Relaxed structures from a DFT study of interstitial H near the interface of amorphous Al2O3 on amorphous SiO2

They can include metastable forms and reference structures, such as a clean host or a free molecule. Learned potentials proposed many of the starting structures, and made any amorphous part.

A periodic cell (Al52HO148Si35, charge -1), relaxed in r2SCAN:
236
Lattice="11 0 0 0 11 0 0 0 24.3453" pbc="T T T"
Al 2.331 8.868 0.027
Al 2.521 2.808 0.118
Al 5.372 0.934 0.202
Si 7.127 7.459 0.211
O 0.963 1.994 0.269
O 3.088 6.026 0.337
O 4.138 8.748 0.327
Si 8.897 5.196 0.42
O 4.154 2.172 0.478
O 2.211 10.516 0.456
Al 6.02 4.857 0.581
Al 0.7 0.282 0.75
Al 10.507 2.858 0.835
O 9.52 1.51 1.216
O 7.663 4.379 1.174
O 6.085 6.599 1.209
Al 9.934 7.777 1.167
O 8.192 8.285 1.161
H 6.277 9.427 1.164
O 1.869 8.035 1.548
O 9.568 6.07 1.643
O 2.613 3.527 1.783
O 5.142 0.298 1.871
Al 2.397 6.381 1.873
Al 4.675 9.547 1.922
O 5.424 4.162 2.08
Al 4.205 2.919 2.152
O 10.904 3.569 2.405
O 10.578 8.57 2.532
O 0.645 10.905 2.535
Al 8.526 1.285 2.583
Al 7.356 9.143 2.631
Al 1.388 9.254 2.776
O 1.21 5.559 2.884
Al 5.408 6.711 2.932
O 7.515 10.882 2.874
Al 7.151 4.149 3.001
Al 10.351 5.195 2.979
O 7.127 2.33 3.128
O 5.682 8.452 3.085
O 3.244 9.775 3.077
Al 1.522 3.695 3.174
O 3.661 6.483 3.194
Al 5.949 0.958 3.334
O 4.455 2.099 3.702
O 8.776 4.447 3.695
Al 0.321 0.896 3.936
O 9.609 1.398 3.987
O 1.634 2.035 3.959
O 6.37 5.619 3.958
O 8.339 8.416 3.959
Al 10.207 8.067 4.232
O 10.2 6.33 4.314
O 1.022 8.627 4.441
O 2.716 4.12 4.459
Al 3.841 10.316 4.641
O 5.527 10.872 4.702
Al 3.011 5.799 4.764
Al 3.146 2.392 4.992
Al 9.146 5.243 5.324
Al 9.394 2.422 5.41
O 10.846 3.377 5.425
O 0.233 10.926 5.474
O 2.979 0.553 5.581
O 3.55 8.852 5.62
Al 7.87 8.267 5.68
O 4.391 5.743 5.822
Al 6.219 5.977 5.774
Al 1.858 8.383 5.924
O 8.014 6.449 5.997
O 8.355 3.701 6.062
O 1.972 6.642 6.1
O 6.095 7.77 6.127
O 9.828 8.412 6.113
O 7.96 10.076 6.069
Al 6.492 0.064 6.225
Al 9.679 10.456 6.416
Al 1.589 0.182 6.582
O 6.543 1.704 6.621
O 9.47 1.274 6.74
O 3.516 2.995 6.703
O 10.295 5.53 6.723
Al 4.725 8.565 6.875
Al 10.962 3.973 7.033
O 6.089 4.644 7.049
Al 7.1 3.209 7.157
Al 4.321 4.591 7.266
O 1.672 9.539 7.343
O 5.608 10.022 7.272
Al 9.79 6.973 7.566
O 1.258 1.485 7.705
O 1.531 4.279 7.692
Al 1.819 5.998 7.798
Al 2.494 2.844 8.247
O 10.103 10.51 8.171
Al 10.489 1.342 8.317
O 3.513 5.914 8.334
O 10.12 3.144 8.382
O 0.445 7.007 8.446
O 8.759 8.15 8.515
O 3.989 8.775 8.521
O 8.697 5.721 8.749
O 7.348 3.319 8.967
O 4.231 3.663 8.993
Al 2.413 9.4 8.999
Al 5.696 9.628 9.002
Al 8.923 9.743 9.215
Al 8.967 4.079 9.346
O 7.309 10.417 9.331
Al 7.743 7.03 9.412
O 6.214 7.942 9.636
O 5.036 0.138 9.721
Al 5.817 3.674 9.84
O 1.91 2.75 9.941
O 2.406 10.871 9.968
Al 3.694 5.353 10.122
O 10.811 1.058 10.172
O 1.733 5.475 10.2
Al 0.66 6.901 10.221
O 1.88 8.23 10.304
O 5.607 5.31 10.412
Al 6.65 0.666 10.519
Al 1.56 1.256 10.806
O 9.509 9.887 10.83
O 8.274 1.246 10.941
O 9.763 4.172 10.9
O 5.9 2.424 11.113
O 7.776 6.766 11.147
O 3.99 6.887 11.12
Al 4.002 10.838 11.107
Si 9.636 0.434 11.204
Al 5.849 6.984 11.229
O 10.317 7.268 11.198
Al 1.5 3.975 11.283
Si 2.912 7.994 11.62
O 3.308 4.16 11.691
O 3.666 9.337 11.889
O 5.797 10.922 11.945
O 3.074 1 12.062
O 0.927 2.372 12.197
Si 9.049 7.088 12.159
O 7.579 3.995 12.258
Si 9.163 4.299 12.4
Si 6.422 2.969 12.609
O 0.893 4.948 12.635
O 10.173 0.627 12.719
O 1.986 7.382 12.776
O 6.005 7.763 12.808
O 9.252 5.762 13.06
O 8.572 8.255 13.171
Si 10.775 2.012 13.323
O 5.295 3.866 13.347
Si 3.69 4.031 13.285
O 9.719 3.201 13.417
Si 6.076 0.248 13.506
O 6.842 1.694 13.518
Si 1.64 5.99 13.578
Si 3.219 1.111 13.697
Si 7.071 8.412 13.823
O 3.09 2.695 14.011
O 3.075 5.322 14.051
O 6.874 10.02 14.137
O 4.633 0.506 14.188
O 2.104 0.199 14.419
O 0.701 6.418 14.798
O 0.151 1.743 14.864
O 7.017 7.731 15.291
Si 1.05 0.612 15.585
O 0.208 10.366 16.129
Si 0.012 6.494 16.239
O 9.824 5.41 16.453
O 10.375 7.965 16.476
O 1.864 1.25 16.801
Si 6.866 7.81 16.896
O 1.162 6.212 17.326
O 5.421 7.207 17.309
Si 10.697 9.333 17.27
O 7.078 9.385 17.367
O 8.176 1.153 17.614
O 7.839 6.708 17.573
O 1.7 3.655 17.696
Si 8.868 5.487 17.772
O 8.218 3.982 17.948
O 3.19 8.195 17.913
Si 1.875 2.123 18.142
O 9.445 9.94 18.069
Si 7.968 10.565 18.117
Si 1.869 5.146 18.295
O 3.433 5.583 18.323
Si 4.222 7.017 18.347
O 0.75 9.02 18.435
Si 8.03 2.494 18.597
O 3.303 1.932 18.881
O 9.772 6.002 19.019
Si 2.237 8.919 18.992
O 0.759 1.538 19.19
O 6.53 2.275 19.202
O 2.766 10.404 19.226
O 7.313 10.778 19.596
O 1.107 5.111 19.73
Si 3.364 0.702 19.942
O 9.064 2.398 19.865
O 4.699 7.213 19.896
Si 6.361 0.976 20.184
O 4.875 0.402 20.286
Si 10.68 5.646 20.319
O 2.316 8.037 20.346
Si 0.807 1.32 20.824
O 9.687 4.648 21.12
Si 3.646 7.494 21.122
O 2.38 1.074 21.193
Si 9.641 3.061 21.25
O 10.885 0.144 21.409
O 0.065 6.749 21.39
O 0.196 2.656 21.474
O 6.666 1.468 21.66
O 3.394 6.183 22.004
O 4.245 8.692 22.027
O 9.972 8.889 22.074
O 8.774 2.602 22.525
Si 0.075 7.809 22.596
Si 10.009 10.41 22.584
O 8.511 0.003 22.693
Si 7.727 1.406 22.864
O 1.559 8.345 22.928
O 2.627 3.932 23.184
Si 3.541 5.247 23.329
Si 5.058 9.143 23.33
O 6.413 8.236 23.367
O 5.222 10.71 23.357
O 5.118 4.852 23.502
O 7.968 6.219 23.877
O 10.518 7.258 24.003
O 10.622 10.409 24.064
O 6.932 1.644 24.24
O 9.98 4.203 24.207

A periodic cell (Al52HO148Si35, charge -1), relaxed in r2SCAN:
236
Lattice="11 0 0 0 11 0 0 0 24.3453" pbc="T T T"
Al 5.38 1.054 0.12
Al 2.1 8.737 0.067
Al 2.526 2.939 0.169
Si 9.101 5.475 0.302
O 3.005 6.194 0.31
Si 7.06 7.549 0.298
O 3.947 8.884 0.278
O 1.043 2.08 0.435
O 4.127 2.216 0.512
Al 6.199 4.977 0.504
H 10.716 9.237 0.478
O 2.135 10.473 0.603
Al 0.497 0.359 0.721
Al 10.527 2.93 0.846
O 7.831 4.53 1.135
O 9.674 1.429 1.192
O 6.013 6.665 1.219
Al 9.963 7.969 1.16
O 8.1 8.387 1.251
Al 3.658 10.222 1.54
O 5.12 0.213 1.711
O 9.618 6.221 1.7
O 1.795 8.043 1.672
O 2.691 3.729 1.796
Al 2.424 6.394 1.936
O 5.563 4.18 1.97
Al 4.269 3.063 2.145
O 10.907 3.629 2.422
Al 8.57 1.261 2.534
O 0.506 10.899 2.526
O 10.473 8.527 2.728
O 7.524 10.857 2.766
Al 7.226 4.181 2.899
Al 7.45 9.104 2.862
Al 1.16 9.236 2.881
O 7.152 2.306 2.983
Al 10.339 5.253 2.998
O 1.237 5.593 2.971
Al 5.444 6.825 2.952
O 5.843 8.499 3.064
O 3.015 9.953 3.143
Al 5.959 0.907 3.213
Al 1.541 3.73 3.174
O 3.696 6.514 3.224
O 4.478 2.083 3.606
O 8.79 4.449 3.72
Al 0.319 0.927 3.933
O 1.671 2.03 3.879
O 6.377 5.637 3.942
O 9.589 1.4 3.982
O 8.383 8.389 4.148
O 10.231 6.275 4.418
Al 10.199 8.001 4.394
O 2.758 4.103 4.46
O 0.993 8.605 4.549
Al 3.876 10.308 4.631
O 5.557 10.892 4.653
Al 3.024 5.792 4.768
Al 3.177 2.375 4.96
Al 9.411 2.372 5.448
Al 9.141 5.203 5.368
O 10.904 3.256 5.48
O 0.241 10.945 5.476
O 3.014 0.559 5.575
O 3.583 8.836 5.595
O 4.401 5.731 5.831
Al 6.226 5.948 5.759
Al 7.878 8.229 5.835
Al 1.903 8.362 5.968
O 8.387 3.659 6.088
O 8.02 6.402 6.061
O 2.001 6.623 6.136
O 7.972 10.056 6.139
Al 6.499 0.056 6.206
O 6.112 7.732 6.208
O 9.845 8.365 6.235
Al 9.7 10.43 6.461
Al 1.616 0.184 6.569
O 6.552 1.689 6.616
O 3.536 2.974 6.692
O 9.471 1.231 6.783
O 10.303 5.462 6.776
Al 4.731 8.55 6.883
O 6.098 4.614 7.043
Al 10.994 3.914 7.062
Al 7.109 3.186 7.164
Al 4.333 4.571 7.261
O 1.709 9.544 7.347
O 5.594 10.026 7.255
Al 9.806 6.917 7.618
O 1.283 1.458 7.724
O 1.56 4.249 7.711
Al 1.834 5.968 7.826
O 10.137 10.473 8.209
Al 10.515 1.306 8.345
Al 2.529 2.817 8.253
O 3.533 5.891 8.349
O 10.143 3.102 8.417
O 0.461 6.981 8.471
O 8.754 8.117 8.545
O 4 8.762 8.525
O 8.708 5.693 8.785
O 7.359 3.296 8.975
O 4.247 3.633 8.993
Al 2.427 9.395 9.007
Al 5.711 9.623 8.992
Al 8.933 9.713 9.237
O 7.323 10.403 9.328
Al 8.983 4.043 9.36
Al 7.733 6.997 9.426
O 6.217 7.934 9.647
O 5.055 0.131 9.718
Al 5.828 3.658 9.842
O 1.925 2.736 9.949
O 2.427 10.861 9.976
Al 3.709 5.34 10.13
O 10.834 1.026 10.197
O 1.749 5.463 10.207
Al 0.676 6.889 10.242
O 1.894 8.223 10.31
O 5.619 5.298 10.413
Al 6.668 0.655 10.516
Al 1.581 1.244 10.814
O 8.29 1.237 10.938
O 9.775 4.152 10.916
O 9.503 9.869 10.857
O 5.912 2.415 11.121
O 4.001 6.876 11.128
Al 4.022 10.829 11.102
Si 9.645 0.417 11.219
O 7.778 6.754 11.164
Al 5.853 6.978 11.236
O 10.327 7.258 11.21
Al 1.51 3.961 11.285
Si 2.928 7.989 11.623
O 3.318 4.151 11.699
O 3.681 9.332 11.893
O 5.815 10.912 11.945
O 3.106 1.008 12.046
O 0.938 2.36 12.206
Si 9.056 7.079 12.166
O 7.586 3.987 12.272
Si 9.171 4.291 12.412
Si 6.427 2.962 12.617
O 0.901 4.939 12.634
O 10.169 0.621 12.735
O 1.999 7.373 12.774
O 6.007 7.762 12.812
O 9.261 5.755 13.07
O 8.579 8.246 13.178
Si 10.781 2.007 13.326
Si 3.695 4.02 13.293
O 9.729 3.197 13.432
O 5.3 3.86 13.357
Si 6.083 0.238 13.507
O 6.844 1.685 13.527
Si 1.644 5.984 13.575
Si 3.228 1.099 13.681
Si 7.077 8.407 13.822
O 3.099 2.679 14.013
O 3.072 5.308 14.062
O 6.881 10.012 14.145
O 4.634 0.487 14.185
O 2.089 0.171 14.348
O 0.695 6.437 14.78
O 0.16 1.739 14.867
O 7.021 7.717 15.286
Si 1.085 0.608 15.547
Si 10.983 6.506 16.208
O 0.244 10.393 16.158
O 9.769 5.439 16.375
O 10.38 7.987 16.477
O 1.989 1.287 16.68
Si 6.839 7.795 16.884
O 1.11 6.185 17.305
O 5.389 7.179 17.267
Si 10.685 9.358 17.273
O 7.028 9.366 17.367
O 8.104 1.14 17.573
O 7.814 6.706 17.582
O 1.589 3.643 17.684
Si 8.813 5.447 17.692
O 8.117 3.959 17.807
O 3.083 8.037 17.848
Si 1.839 2.104 18.048
O 9.399 9.946 18.031
Si 7.916 10.558 18.096
O 3.43 5.486 18.244
Si 1.844 5.128 18.259
Si 4.185 6.935 18.286
Si 7.949 2.499 18.521
O 0.728 9.064 18.458
O 0.66 1.416 18.943
O 3.206 1.955 18.902
Si 2.25 8.91 18.91
O 2.949 10.352 18.903
O 9.729 5.834 18.968
O 6.458 2.28 19.153
O 7.239 10.79 19.568
O 1.153 5.198 19.73
Si 3.304 0.619 19.823
O 8.995 2.482 19.779
O 4.649 7.168 19.834
Si 6.293 0.996 20.155
O 4.797 0.456 20.316
Si 10.678 5.641 20.262
O 2.339 8.173 20.353
Si 0.627 1.069 20.55
O 10.548 10.915 20.871
O 2.162 0.709 20.982
Si 3.649 7.525 21.079
Si 9.659 3.017 21.176
O 9.862 4.595 21.171
O 10.863 6.895 21.224
O 0.145 2.398 21.32
O 6.644 1.498 21.622
O 3.366 6.25 21.998
O 4.31 8.697 21.976
O 9.81 8.901 22.354
Si 9.988 10.497 22.365
O 8.772 2.637 22.462
Si 10.835 7.686 22.621
O 8.486 0.033 22.669
Si 7.733 1.446 22.801
O 1.319 8.166 23.02
O 2.627 4.031 23.214
Si 4.926 9.26 23.334
O 5.012 10.839 23.315
O 0.006 0.069 23.424
Si 3.533 5.354 23.356
O 5.101 4.962 23.543
O 6.344 8.529 23.619
O 7.8 6.297 23.885
O 10.187 6.894 23.918
O 6.961 1.683 24.194
O 10.042 4.265 24.199

A periodic cell (Al52HO148Si35, net moment 1 μB), relaxed in r2SCAN:
236
Lattice="11 0 0 0 11 0 0 0 24.3453" pbc="T T T"
Al 5.395 1.024 0.119
Al 2.445 2.814 0.114
Al 2.228 8.624 0.078
H 9.453 10.224 0.183
O 0.939 1.895 0.325
O 2.901 6.265 0.255
Si 7.058 7.469 0.308
Si 8.87 5.254 0.428
O 4.011 8.89 0.36
O 4.085 2.157 0.458
O 10.273 9.83 0.516
Al 5.964 4.881 0.592
O 2.06 10.398 0.645
Al 0.409 0.228 0.949
Al 10.502 2.843 0.862
Al 9.905 8.004 1.122
O 7.62 4.423 1.162
O 5.979 6.595 1.214
O 9.659 1.352 1.266
O 8.053 8.343 1.277
O 9.55 6.149 1.617
Al 3.625 10.23 1.573
O 5.093 0.22 1.722
O 1.798 8.037 1.684
O 2.57 3.567 1.755
Al 2.365 6.377 1.932
O 5.401 4.108 2.058
Al 4.148 2.934 2.152
O 10.856 3.555 2.422
Al 8.536 1.226 2.614
O 10.527 8.431 2.683
O 0.534 10.858 2.702
O 7.487 10.822 2.773
O 1.172 5.529 2.884
Al 7.414 9.07 2.887
Al 1.2 9.19 2.944
O 7.101 2.266 3.027
Al 7.114 4.127 2.987
Al 10.294 5.22 2.95
Al 5.396 6.79 2.97
O 5.82 8.447 3.075
Al 5.916 0.866 3.249
Al 1.49 3.69 3.18
O 3.643 6.477 3.217
O 3.023 9.914 3.178
O 4.41 1.998 3.624
O 8.732 4.436 3.675
O 1.638 2.013 3.921
O 6.322 5.59 3.946
Al 0.294 0.916 4.068
O 9.548 1.345 4.052
O 8.398 8.368 4.136
O 2.737 4.085 4.426
O 10.215 6.223 4.38
Al 10.198 7.952 4.379
O 0.977 8.553 4.586
Al 3.858 10.276 4.683
O 5.543 10.84 4.676
Al 3.023 5.758 4.799
Al 3.138 2.346 4.989
Al 9.124 5.161 5.348
Al 9.367 2.304 5.528
O 10.876 3.163 5.513
O 2.981 0.523 5.608
O 3.569 8.793 5.627
O 0.222 10.903 5.561
O 4.399 5.694 5.84
Al 6.214 5.92 5.779
Al 7.882 8.187 5.834
O 7.998 6.358 6.018
Al 1.888 8.314 6.014
O 8.355 3.629 6.067
O 7.968 10.01 6.143
Al 6.502 0.017 6.224
O 1.994 6.573 6.155
O 6.107 7.703 6.213
O 9.831 8.304 6.234
Al 9.687 10.375 6.518
Al 1.61 0.136 6.636
O 6.557 1.663 6.584
O 3.517 2.954 6.688
O 10.287 5.421 6.75
O 9.426 1.175 6.856
Al 4.729 8.516 6.913
Al 10.985 3.88 7.073
O 6.091 4.584 7.052
Al 7.095 3.155 7.174
Al 4.329 4.535 7.28
O 5.591 9.997 7.27
O 1.705 9.496 7.386
Al 9.812 6.872 7.629
O 1.553 4.212 7.715
O 1.276 1.429 7.759
Al 1.839 5.924 7.867
Al 2.524 2.786 8.276
O 10.152 10.421 8.252
Al 10.509 1.27 8.392
O 10.132 3.072 8.425
O 3.545 5.858 8.357
O 0.456 6.941 8.472
O 4.003 8.739 8.55
O 8.764 8.083 8.555
O 8.701 5.655 8.768
O 7.351 3.261 8.977
O 4.244 3.585 8.986
Al 2.436 9.375 9.042
Al 5.718 9.599 9.011
Al 8.941 9.668 9.28
O 7.332 10.37 9.346
Al 8.975 4.012 9.373
Al 7.732 6.961 9.421
O 6.219 7.901 9.631
O 5.065 0.115 9.723
Al 5.819 3.628 9.848
O 1.921 2.718 9.966
O 2.435 10.852 9.988
Al 3.709 5.324 10.148
O 10.838 1.002 10.227
O 1.752 5.443 10.188
Al 0.676 6.868 10.248
O 1.89 8.201 10.32
O 5.61 5.272 10.404
Al 6.676 0.637 10.525
Al 1.586 1.228 10.841
O 8.297 1.223 10.943
O 9.788 4.14 10.917
O 9.503 9.85 10.898
O 5.91 2.397 11.13
O 3.999 6.859 11.133
Al 4.034 10.824 11.115
Si 9.645 0.399 11.249
O 7.774 6.718 11.156
Al 5.852 6.958 11.225
O 10.316 7.239 11.192
Al 1.507 3.946 11.291
Si 2.932 7.977 11.632
O 3.318 4.146 11.699
O 3.686 9.321 11.886
O 5.817 10.907 11.954
O 3.111 0.997 12.063
O 0.942 2.352 12.225
O 7.594 3.975 12.25
Si 9.052 7.061 12.156
Si 9.176 4.283 12.411
Si 6.435 2.958 12.618
O 0.901 4.945 12.622
O 10.167 0.617 12.764
O 1.999 7.373 12.782
O 6.005 7.779 12.774
O 9.261 5.747 13.069
O 8.582 8.243 13.149
Si 10.781 2.005 13.344
O 5.313 3.87 13.349
Si 3.706 4.026 13.294
O 9.728 3.195 13.44
Si 6.097 0.238 13.513
O 6.857 1.686 13.531
Si 1.643 5.981 13.574
Si 3.25 1.106 13.696
Si 7.08 8.408 13.785
O 3.119 2.686 14.021
O 3.073 5.31 14.059
O 6.9 10.008 14.136
O 4.654 0.49 14.199
O 2.117 0.198 14.393
O 0.683 6.428 14.772
O 0.163 1.753 14.886
O 7.015 7.681 15.229
Si 1.103 0.644 15.575
Si 10.983 6.554 16.198
O 0.305 10.399 16.172
O 9.815 5.447 16.427
O 10.338 8.026 16.426
O 1.961 1.345 16.729
Si 6.876 7.844 16.82
O 7.114 9.432 17.205
O 1.141 6.351 17.298
O 5.421 7.318 17.281
Si 10.701 9.365 17.254
O 1.83 3.826 17.527
O 7.822 6.751 17.545
O 8.116 1.212 17.572
Si 8.833 5.515 17.722
O 8.135 4.027 17.898
O 3.217 8.342 17.934
Si 1.975 2.307 18
O 9.447 10.022 18.009
Si 7.954 10.598 18.001
Si 1.895 5.282 18.216
O 3.447 5.725 18.283
Si 4.239 7.145 18.328
O 0.714 9.002 18.445
Si 7.993 2.541 18.562
O 3.365 2.046 18.795
O 0.779 1.911 19.038
O 9.737 6.004 18.978
Si 2.211 9.023 18.989
O 2.656 10.549 19.174
O 6.555 2.279 19.303
O 7.232 10.712 19.456
O 1.133 5.205 19.66
O 9.089 2.502 19.779
Si 3.341 0.823 19.862
O 4.707 7.28 19.891
Si 6.36 0.894 20.147
Si 10.703 5.736 20.244
O 4.823 0.465 20.283
O 2.333 8.167 20.361
Si 0.772 1.453 20.595
O 10.875 0.108 20.768
O 2.321 1.247 21.073
O 9.817 4.718 21.126
Si 3.635 7.525 21.097
Si 9.576 3.155 21.192
O 10.99 6.919 21.271
O 0.028 2.52 21.55
O 6.807 1.063 21.661
O 3.311 6.204 21.956
O 4.264 8.645 22.075
O 9.997 9.086 22.112
Si 10.341 10.645 22.241
O 8.495 2.874 22.357
Si 10.976 7.864 22.569
O 8.991 0.349 22.849
Si 7.821 1.48 22.815
O 1.456 8.399 22.936
O 2.48 4.02 23.252
Si 3.405 5.335 23.333
O 5.035 10.799 23.333
Si 4.957 9.225 23.377
O 4.959 4.902 23.575
O 6.366 8.459 23.618
O 7.89 6.277 23.898
O 10.383 7.26 23.94
O 6.992 1.631 24.189
O 9.894 4.16 24.244

A periodic cell (Al52HO148Si35, net moment 1 μB), relaxed in r2SCAN:
236
Lattice="11 0 0 0 11 0 0 0 24.3453" pbc="T T T"
Al 2.396 8.39 0.048
Al 5.342 1.009 0.146
Al 2.502 2.946 0.158
O 2.876 6.359 0.195
Si 7.1 7.423 0.262
O 1.057 1.988 0.406
Si 8.905 5.19 0.419
O 4.193 8.709 0.362
H 10.165 9.57 0.41
O 4.067 2.177 0.525
Al 6.007 4.83 0.582
O 2.387 10.298 0.598
Al 0.915 0.25 0.769
Al 10.502 2.82 0.861
O 7.657 4.367 1.149
O 9.453 1.518 1.185
O 6.031 6.553 1.183
Al 9.865 7.831 1.177
O 8.056 8.298 1.27
Al 3.832 10.003 1.628
O 5.128 0.195 1.747
O 9.533 6.081 1.654
O 1.863 7.996 1.696
O 2.642 3.752 1.777
Al 2.378 6.307 1.938
O 5.441 4.116 2.074
Al 4.167 2.972 2.196
O 10.9 3.561 2.41
O 0.604 10.846 2.496
Al 8.503 1.26 2.572
O 10.523 8.477 2.636
Al 7.399 9.085 2.845
O 7.487 10.832 2.792
Al 5.42 6.778 2.928
Al 1.24 9.168 2.891
Al 7.133 4.116 2.997
Al 10.303 5.177 2.989
O 1.175 5.548 2.959
O 5.778 8.471 2.97
O 7.083 2.273 3.095
Al 1.499 3.695 3.202
O 3.676 6.432 3.192
O 3.054 9.865 3.192
Al 5.92 0.867 3.269
O 4.414 2.005 3.641
O 8.753 4.393 3.696
Al 0.317 0.867 3.917
O 1.654 1.99 3.866
O 6.36 5.616 3.934
O 9.597 1.353 3.97
O 8.373 8.377 4.104
O 2.74 4.067 4.449
O 10.17 6.254 4.359
Al 10.187 7.98 4.352
O 0.976 8.547 4.539
Al 3.856 10.271 4.697
O 5.537 10.833 4.687
Al 3.016 5.754 4.79
Al 3.145 2.335 4.992
Al 9.413 2.356 5.422
O 10.887 3.284 5.429
Al 9.122 5.179 5.358
O 0.238 10.894 5.455
O 2.981 0.528 5.599
O 3.554 8.79 5.634
O 4.4 5.697 5.823
Al 6.215 5.933 5.766
Al 7.877 8.208 5.815
O 7.997 6.38 6.026
Al 1.867 8.318 5.991
O 8.374 3.632 6.064
O 1.987 6.578 6.142
O 7.965 10.033 6.121
Al 6.494 0.025 6.232
O 6.096 7.72 6.175
O 9.831 8.34 6.197
Al 9.688 10.413 6.45
Al 1.584 0.145 6.589
O 6.546 1.664 6.614
O 3.525 2.949 6.69
O 10.289 5.459 6.745
O 9.484 1.219 6.753
Al 4.72 8.51 6.912
Al 10.988 3.912 7.036
O 6.098 4.588 7.03
Al 7.109 3.161 7.162
Al 4.334 4.54 7.27
O 5.587 9.99 7.266
O 1.678 9.512 7.361
Al 9.806 6.9 7.621
O 1.264 1.446 7.711
O 1.555 4.226 7.693
Al 1.839 5.938 7.865
O 10.12 10.466 8.195
Al 10.503 1.3 8.343
Al 2.519 2.795 8.256
O 3.551 5.876 8.34
O 10.13 3.098 8.385
O 0.455 6.968 8.461
O 8.746 8.111 8.522
O 3.984 8.749 8.542
O 8.706 5.687 8.764
O 7.359 3.287 8.966
O 4.248 3.61 8.98
Al 2.416 9.388 9.023
Al 5.698 9.613 9.009
Al 8.923 9.704 9.233
O 7.313 10.395 9.326
Al 8.982 4.038 9.351
Al 7.729 6.99 9.415
O 6.21 7.921 9.632
O 5.044 0.126 9.72
Al 5.828 3.649 9.837
O 1.919 2.723 9.945
O 2.417 10.861 9.978
Al 3.715 5.334 10.133
O 10.824 1.026 10.187
O 1.75 5.455 10.16
Al 0.672 6.881 10.238
O 1.886 8.212 10.313
O 5.615 5.291 10.399
Al 6.659 0.653 10.516
Al 1.569 1.238 10.825
O 9.503 9.865 10.846
O 8.284 1.232 10.931
O 9.787 4.151 10.898
O 5.904 2.41 11.114
O 7.771 6.745 11.149
O 3.996 6.866 11.131
Al 4.017 10.832 11.115
Si 9.638 0.413 11.213
Al 5.852 6.973 11.233
O 10.313 7.253 11.183
Al 1.502 3.958 11.27
Si 2.925 7.984 11.625
O 3.31 4.153 11.684
O 3.686 9.324 11.881
O 5.805 10.921 11.947
O 3.079 0.985 12.074
O 0.931 2.367 12.202
O 7.588 3.988 12.232
Si 9.05 7.077 12.151
Si 9.171 4.292 12.392
Si 6.428 2.972 12.604
O 0.893 4.961 12.596
O 10.173 0.619 12.726
O 1.989 7.384 12.777
O 6.013 7.775 12.796
O 9.256 5.754 13.054
O 8.586 8.257 13.148
Si 10.773 2.008 13.321
O 5.303 3.881 13.333
Si 3.695 4.032 13.28
O 9.719 3.198 13.417
Si 6.091 0.252 13.506
O 6.85 1.701 13.518
Si 1.63 5.989 13.564
Si 3.236 1.109 13.708
Si 7.089 8.422 13.799
O 3.109 2.695 14.011
O 3.059 5.315 14.045
O 6.899 10.027 14.128
O 4.649 0.502 14.194
O 2.123 0.211 14.447
O 0.667 6.419 14.766
O 0.148 1.749 14.863
O 7.052 7.731 15.262
Si 1.061 0.642 15.594
Si 10.969 6.538 16.197
O 0.242 10.39 16.156
O 9.79 5.447 16.433
O 10.323 8.009 16.428
O 1.85 1.326 16.803
Si 6.869 7.851 16.853
O 5.399 7.297 17.242
O 1.127 6.31 17.292
O 7.08 9.429 17.308
Si 10.675 9.351 17.256
O 8.146 1.197 17.605
O 1.712 3.77 17.636
O 7.803 6.745 17.579
Si 8.832 5.519 17.747
O 8.166 4.021 17.93
O 3.195 8.324 17.913
Si 1.869 2.248 18.105
O 9.435 9.989 18.051
Si 7.954 10.599 18.077
Si 1.865 5.255 18.242
O 3.424 5.697 18.265
Si 4.217 7.121 18.291
O 0.701 8.983 18.434
Si 7.991 2.535 18.582
O 3.287 2.033 18.862
O 9.746 6.019 18.993
Si 2.195 9.004 18.977
O 0.725 1.759 19.172
O 6.504 2.295 19.22
O 2.616 10.528 19.192
O 7.277 10.78 19.554
O 1.137 5.23 19.7
O 9.035 2.467 19.848
O 4.712 7.281 19.845
Si 3.312 0.786 19.899
Si 6.316 0.961 20.145
O 4.814 0.404 20.215
Si 10.694 5.731 20.272
O 2.336 8.151 20.35
Si 0.764 1.365 20.759
O 10.921 0.042 21.143
O 9.799 4.696 21.123
Si 3.66 7.541 21.059
O 2.342 1.183 21.162
Si 9.572 3.133 21.241
O 10.995 6.889 21.321
O 0.032 2.522 21.611
O 6.603 1.354 21.656
O 3.361 6.215 21.919
O 4.288 8.646 22.056
O 9.886 8.963 22.214
O 8.528 2.864 22.441
Si 10.09 10.531 22.447
Si 10.995 7.834 22.617
O 8.673 0.252 22.683
Si 7.694 1.529 22.816
O 1.48 8.373 22.954
O 2.487 4.085 23.245
Si 3.43 5.379 23.3
Si 5.048 9.165 23.352
O 5.113 10.738 23.372
O 6.46 8.379 23.509
O 4.958 4.919 23.6
O 10.912 10.681 23.837
O 7.961 6.232 23.883
O 10.478 7.203 24.016
O 6.878 1.725 24.19
O 9.995 4.18 24.231
